Relaxed crystal structures

PtCuBe2 (Fm-3m), relaxed in r2SCAN:
{"group": "Fm-3m", "cell": {"a": 5.531}, "sites": [["Pt", "4a", 0, 0, 0], ["Cu", "4b", 0.5, 0.5, 0.5], ["Be", "8c", 0.25, 0.25, 0.25]]}

PtCuBe2 (Fm-3m), relaxed in PBEsol:
{"group": "Fm-3m", "cell": {"a": 5.509}, "sites": [["Pt", "4a", 0, 0, 0], ["Cu", "4b", 0.5, 0.5, 0.5], ["Be", "8c", 0.25, 0.25, 0.25]]}

HfPt2Cu (I4/mmm), relaxed in r2SCAN:
{"group": "I4/mmm", "cell": {"a": 3.998, "c": 7.732}, "sites": [["Hf", "2a", 0, 0, 0], ["Cu", "2b", 0, 0, 0.5], ["Pt", "4d", 0, 0.5, 0.25]]}

ThPt2Cu (P63/mmc), relaxed in r2SCAN:
{"group": "P6_3/mmc", "cell": {"a": 4.398, "c": 9.273}, "sites": [["Th", "2c", "1/3", "2/3", 0.25], ["Cu", "2a", 0, 0, 0], ["Pt", "4f", "1/3", "2/3", 0.5772]]}

ThPt2Cu (R-3m), relaxed in r2SCAN:
{"group": "R-3m", "cell": {"a": 5.456, "c": 25.319}, "sites": [["Th", "3a", 0, 0, 0], ["Th", "6c", 0, 0, 0.1393], ["Cu", "3b", 0, 0, 0.5], ["Cu", "6c", 0, 0, 0.3324], ["Pt", "18h", 0.4995, 0.5005, 0.0827]]}

ThPt2Cu (Pnma), relaxed in r2SCAN:
{"group": "Pnma", "cell": {"a": 7.332, "b": 7.266, "c": 5.502}, "sites": [["Th", "4c", 0.032, 0.25, 0.1261], ["Cu", "4c", 0.387, 0.25, 0.8627], ["Pt", "8d", 0.1841, 0.0503, 0.5924]]}

TaPt2Cu (I4/mmm), relaxed in r2SCAN:
{"group": "I4/mmm", "cell": {"a": 3.915, "c": 7.707}, "sites": [["Ta", "2a", 0, 0, 0], ["Cu", "2b", 0, 0, 0.5], ["Pt", "4d", 0, 0.5, 0.25]]}

PtCuBe2 (P4/mmm), relaxed in r2SCAN:
{"group": "P4/mmm", "cell": {"a": 2.778, "c": 5.467}, "sites": [["Pt", "1a", 0, 0, 0], ["Cu", "1b", 0, 0, 0.5], ["Be", "2h", 0.5, 0.5, 0.2621]]}

PtCuBe2 (Fm-3m), relaxed in LDA:
{"group": "Fm-3m", "cell": {"a": 5.459}, "sites": [["Pt", "4a", 0, 0, 0], ["Cu", "4b", 0.5, 0.5, 0.5], ["Be", "8c", 0.25, 0.25, 0.25]]}

PtCuBe2 (Cmme), relaxed in r2SCAN:
{"group": "Cmme", "cell": {"a": 4.73, "b": 7.517, "c": 4.807}, "sites": [["Pt", "4g", 0, 0.25, 0.3158], ["Cu", "4a", 0.25, 0, 0], ["Be", "4b", 0.25, 0, 0.5], ["Be", "4g", 0, 0.25, 0.813]]}

PtCuBe2 (P21), relaxed in r2SCAN:
{"group": "P2_1", "cell": {"a": 4.424, "b": 4.468, "c": 4.417, "beta": 92.38}, "sites": [["Pt", "2a", 0.1595, 0.15, 0.8838], ["Cu", "2a", 0.6367, 0.3607, 0.5969], ["Be", "2a", 0.8594, 0.8392, 0.5989], ["Be", "2a", 0.3309, 0.6529, 0.905]]}
